Relaxed crystal structures

SrGeO2 (Cmcm), relaxed in r2SCAN:
{"group": "Cmcm", "cell": {"a": 6.735, "b": 12.392, "c": 4.091}, "sites": [["Sr", "4c", 0, 0.2479, 0.25], ["Ge", "4c", 0, 0.5555, 0.25], ["O", "8g", 0.1949, 0.6523, 0.25]]}

SrGeO2 (Pbcm), relaxed in r2SCAN:
{"group": "Pbcm", "cell": {"a": 6.843, "b": 7.003, "c": 5.46}, "sites": [["Sr", "4d", 0.1504, 0.0719, 0.25], ["Ge", "4d", 0.3566, 0.6145, 0.25], ["O", "4c", 0.7791, 0.25, 0], ["O", "4d", 0.1787, 0.4188, 0.25]]}

SrGeO2 (P-1), relaxed in r2SCAN:
{"group": "P-1", "cell": {"a": 5.707, "b": 7.288, "c": 31.48, "alpha": 90.99, "beta": 88.99, "gamma": 91.02}, "sites": [["Sr", "2i", 0.2642, 0.3463, 0.0233], ["Sr", "2i", 0.6913, 0.0087, 0.0626], ["Ge", "2i", 0.2236, 0.7848, 0.0263], ["O", "2i", 0.2754, 0.0188, 0.0201], ["O", "2i", 0.1753, 0.6711, 0.9767], ["O", "2i", 0.476, 0.6732, 0.0437], ["O", "2i", -0.0132, 0.7525, 0.0615], ["Sr", "2i", 0.1553, 0.8579, 0.1361], ["Sr", "2i", 0.7316, 0.5122, 0.0954], ["Ge", "2i", 0.1982, 0.2959, 0.1326], ["O", "2i", 0.1471, 0.5291, 0.1388], ["O", "2i", 0.2387, 0.188, 0.1822], ["O", "2i", 0.9457, 0.1807, 0.1137], ["O", "2i", 0.4359, 0.2531, 0.0981], ["Sr", "2i", 0.6788, 0.1659, 0.1787], ["Sr", "2i", 0.1051, 0.5155, 0.2217], ["Ge", "2i", 0.637, 0.7299, 0.1843], ["O", "2i", 0.6823, 0.4965, 0.1769], ["O", "2i", 0.5968, 0.841, 0.135], ["O", "2i", 0.8951, 0.8391, 0.2029], ["O", "2i", 0.4022, 0.7737, 0.2192], ["Sr", "2i", 0.5826, 0.6783, 0.2954], ["Sr", "2i", 0.1404, 0.0215, 0.2536], ["Ge", "2i", 0.6081, 0.2444, 0.2888], ["O", "2i", 0.5334, 0.0124, 0.2966], ["O", "2i", 0.6851, 0.3488, 0.3374], ["O", "2i", 0.3502, 0.3636, 0.2763], ["O", "2i", 0.8312, 0.2663, 0.2505], ["Sr", "2i", 0.11, 0.3989, 0.347], ["Sr", "2i", 0.6087, 0.0334, 0.374], ["Ge", "2i", 0.0892, 0.8283, 0.3449], ["O", "2i", 0.0525, 0.064, 0.3432], ["O", "2i", 0.0299, 0.7159, 0.2955], ["O", "2i", 0.351, 0.741, 0.3612], ["O", "2i", 0.8485, 0.7381, 0.3768], ["Ge", "2i", 0.3542, 0.2517, 0.4463], ["Ge", "2i", 0.1243, 0.5164, 0.4678], ["Ge", "2i", 0.4429, 0.7511, 0.4822], ["Ge", "2i", 0.1191, 0.9787, 0.4671], ["Ge", "2i", 0.847, 0.7348, 0.4369]]}

SrGeO2 (Cc), relaxed in r2SCAN:
{"group": "Cc", "cell": {"a": 6.586, "b": 7.553, "c": 5.754, "beta": 70.33}, "sites": [["Sr", "4a", 0, 0.6648, 0.25], ["Ge", "4a", -0.0317, 0.0979, 0.2568], ["O", "4a", 0.1311, 0.9605, -0.0303], ["O", "4a", 0.7524, 0.9402, 0.3703]]}

SrGeO2 (P21), relaxed in r2SCAN:
{"group": "P2_1", "cell": {"a": 5.751, "b": 7.36, "c": 31.08, "beta": 89.5}, "sites": [["Sr", "2a", 0.9472, 0.845, 0.0566], ["Sr", "2a", 0.5214, 0.5064, 0.0161], ["Ge", "2a", 0.9895, 0.2854, 0.0536], ["O", "2a", 0.9358, 0.5171, 0.0589], ["O", "2a", 0.0381, 0.1797, 0.1042], ["O", "2a", 0.7391, 0.1697, 0.0358], ["O", "2a", 0.2275, 0.2492, 0.019], ["Sr", "2a", 0.4744, 0.16, 0.1018], ["Sr", "2a", 0.901, 0.4982, 0.1435], ["Ge", "2a", 0.4334, 0.7209, 0.1055], ["O", "2a", 0.4864, 0.4891, 0.0995], ["O", "2a", 0.3832, 0.8296, 0.0553], ["O", "2a", 0.6855, 0.835, 0.1232], ["O", "2a", 0.198, 0.7558, 0.1407], ["Sr", "2a", 0.3672, 0.6601, 0.2166], ["Sr", "2a", 0.9415, 1.0036, 0.1746], ["Ge", "2a", 0.4025, 0.2164, 0.2135], ["O", "2a", 0.3371, 0.9865, 0.2201], ["O", "2a", 0.4589, 0.321, 0.264], ["O", "2a", 0.152, 0.3377, 0.1977], ["O", "2a", 0.6326, 0.2521, 0.1771], ["Sr", "2a", 0.889, 0.3459, 0.266], ["Sr", "2a", 0.3728, -0.0021, 0.3052], ["Ge", "2a", 0.8523, 0.7907, 0.2623], ["O", "2a", 0.8601, 0.0239, 0.2561], ["O", "2a", 0.8289, 0.6743, 0.213], ["O", "2a", 0.0983, 0.698, 0.2884], ["O", "2a", 0.6103, 0.7226, 0.2932], ["Sr", "2a", 0.8488, 0.756, 0.3645], ["Sr", "2a", 0.3652, 0.493, 0.3312], ["Ge", "2a", 0.8724, 0.2344, 0.3706], ["O", "2a", 0.7613, 0.4419, 0.3516], ["O", "2a", 0.6913, 0.0542, 0.3568], ["O", "2a", 0.1302, 0.2208, 0.3404], ["O", "2a", 0.2731, 0.7582, 0.3788], ["Ge", "2a", 0.8329, 0.2519, 0.4498], ["Ge", "2a", 0.6107, 0.53, 0.4641], ["Ge", "2a", 0.6045, 0.9844, 0.4684], ["Ge", "2a", 0.926, 0.7564, 0.4826], ["Ge", "2a", 0.3209, 0.7643, 0.4347]]}

SrGeO2 (Pnma), relaxed in r2SCAN:
{"group": "Pnma", "cell": {"a": 10.293, "b": 4.013, "c": 6.883}, "sites": [["Sr", "4c", 0.3516, 0.75, 0.1067], ["Ge", "4c", 0.0464, 0.25, 0.0708], ["O", "4c", 0.0076, 0.25, 0.3219], ["O", "4c", 0.2155, 0.25, 0.0135]]}

SrGeO2 (P21/m), relaxed in r2SCAN:
{"group": "P2_1/m", "cell": {"a": 6.707, "b": 4.016, "c": 5.873, "beta": 112.93}, "sites": [["Sr", "2e", 0.7241, 0.25, 0.4382], ["Ge", "2e", 0.1066, 0.25, 0.0113], ["O", "2e", 0.1695, 0.25, 0.7429], ["O", "2e", 0.3308, 0.25, 0.3003]]}

SrGeO2 (P1), relaxed in r2SCAN:
{"group": "P1", "cell": {"a": 5.839, "b": 7.329, "c": 30.964, "alpha": 91.66, "beta": 90.64, "gamma": 88.5}, "sites": [["Sr", "1a", 0.962, 0.845, 0.0566], ["Sr", "1a", 0.531, 0.5044, 0.0163], ["Ge", "1a", 0.0017, 0.2849, 0.0535], ["O", "1a", 0.9436, 0.5185, 0.059], ["O", "1a", 0.0604, 0.1861, 0.1044], ["O", "1a", 0.7547, 0.1672, 0.0361], ["O", "1a", 0.2366, 0.2492, 0.0191], ["Sr", "1a", 0.4914, 0.1691, 0.102], ["Sr", "1a", 0.9216, 0.5099, 0.1434], ["Ge", "1a", 0.4529, 0.7308, 0.1062], ["O", "1a", 0.5099, 0.4971, 0.0999], ["O", "1a", 0.3914, 0.8314, 0.0556], ["O", "1a", 0.7023, 0.8482, 0.1225], ["O", "1a", 0.2215, 0.7659, 0.1415], ["Sr", "1a", 0.3919, 0.6771, 0.2188], ["Sr", "1a", 0.9694, 0.0172, 0.1745], ["Ge", "1a", 0.4357, 0.2383, 0.2137], ["O", "1a", 0.3716, 1.0103, 0.2218], ["O", "1a", 0.4976, 0.3551, 0.2639], ["O", "1a", 0.1817, 0.3547, 0.1972], ["O", "1a", 0.6605, 0.2653, 0.1775], ["Sr", "1a", 0.9254, 0.3644, 0.2644], ["Sr", "1a", 0.405, 0.0552, 0.3053], ["Ge", "1a", 0.8739, 0.8059, 0.2615], ["O", "1a", 0.9022, 0.0387, 0.2575], ["O", "1a", 0.8343, 0.6918, 0.2115], ["O", "1a", 0.1108, 0.6964, 0.2866], ["O", "1a", 0.6363, 0.7565, 0.2939], ["Sr", "1a", 0.8518, 0.8336, 0.3616], ["Sr", "1a", 0.394, 0.5521, 0.3369], ["Ge", "1a", 0.9737, 0.2402, 0.381], ["O", "1a", 0.7221, 0.1499, 0.3573], ["O", "1a", 0.1365, 0.2983, 0.3353], ["O", "1a", 0.6587, 0.6007, 0.3948], ["O", "1a", 0.2971, 0.8736, 0.3696], ["Ge", "1a", 0.8648, 0.4954, 0.4286], ["Ge", "1a", 0.2224, -0.0044, 0.4187], ["Ge", "1a", 1.0742, 0.7454, 0.4667], ["Ge", "1a", 0.7105, 0.3655, 0.4918], ["Ge", "1a", 0.4384, 0.6224, 0.514], ["Ge", "1a", 0.6931, 0.8706, 0.5052], ["Ge", "1a", 0.4392, 0.1243, 0.4804], ["Sr", "1a", 0.0534, 0.3379, 0.9432], ["Sr", "1a", 0.4823, 0.0004, 0.9845], ["Ge", "1a", 1.0129, 0.7777, 0.9463], ["O", "1a", 0.0661, 0.0081, 0.9406], ["O", "1a", 0.9602, 0.6652, 0.8956], ["O", "1a", 0.2647, 0.6634, 0.9644], ["O", "1a", 0.7806, 0.7432, 0.9805], ["Sr", "1a", 0.5292, 0.6439, 0.8992], ["Sr", "1a", 0.0984, 0.9789, 0.8565], ["Ge", "1a", 0.5677, 0.2063, 0.8953], ["O", "1a", 0.5146, 0.9758, 0.9013], ["O", "1a", 0.6228, 0.3223, 0.9454], ["O", "1a", 0.3145, 0.3203, 0.8775], ["O", "1a", 0.7976, 0.2383, 0.8604], ["Sr", "1a", 0.6231, 0.136, 0.7847], ["Sr", "1a", 0.0541, 0.4843, 0.8259], ["Ge", "1a", 0.5896, 0.6901, 0.7867], ["O", "1a", 0.6642, 0.4587, 0.78], ["O", "1a", 0.5179, 0.7783, 0.7353], ["O", "1a", 0.8351, 0.8173, 0.8009], ["O", "1a", 0.3661, 0.7258, 0.8237], ["Sr", "1a", 0.0938, 0.807, 0.7295], ["Sr", "1a", 0.6071, 0.4637, 0.694], ["Ge", "1a", 0.1332, 0.2557, 0.7392], ["O", "1a", 0.1245, 0.4914, 0.7413], ["O", "1a", 0.1643, 0.1552, 0.7894], ["O", "1a", 0.8902, 0.16, 0.7125], ["O", "1a", 0.376, 0.186, 0.7091], ["Sr", "1a", 0.1168, 0.2043, 0.6411], ["Sr", "1a", 0.6027, -0.0508, 0.6694], ["Ge", "1a", 0.0375, 0.7485, 0.6158], ["O", "1a", 0.2224, 0.8813, 0.6498], ["O", "1a", 0.8552, 0.6761, 0.6576], ["O", "1a", 0.7346, 0.1274, 0.6113], ["O", "1a", 0.3898, 0.4324, 0.6263], ["Ge", "1a", 0.8676, -0.0068, 0.5696], ["Ge", "1a", 0.2587, 0.5063, 0.5781], ["Ge", "1a", 0.0873, 0.237, 0.5316]]}

SrGeO2 (P4/n), relaxed in r2SCAN:
{"group": "P4/n", "origin": 2, "cell": {"a": 8.663, "c": 9.966}, "sites": [["Sr", "8g", 0.4167, 0.6217, 0.1247], ["Ge", "8g", 0.527, 0.3578, 0.3292], ["O", "8g", 0.5933, 0.3835, 0.1257], ["O", "8g", 0.3427, 0.4621, 0.304]]}
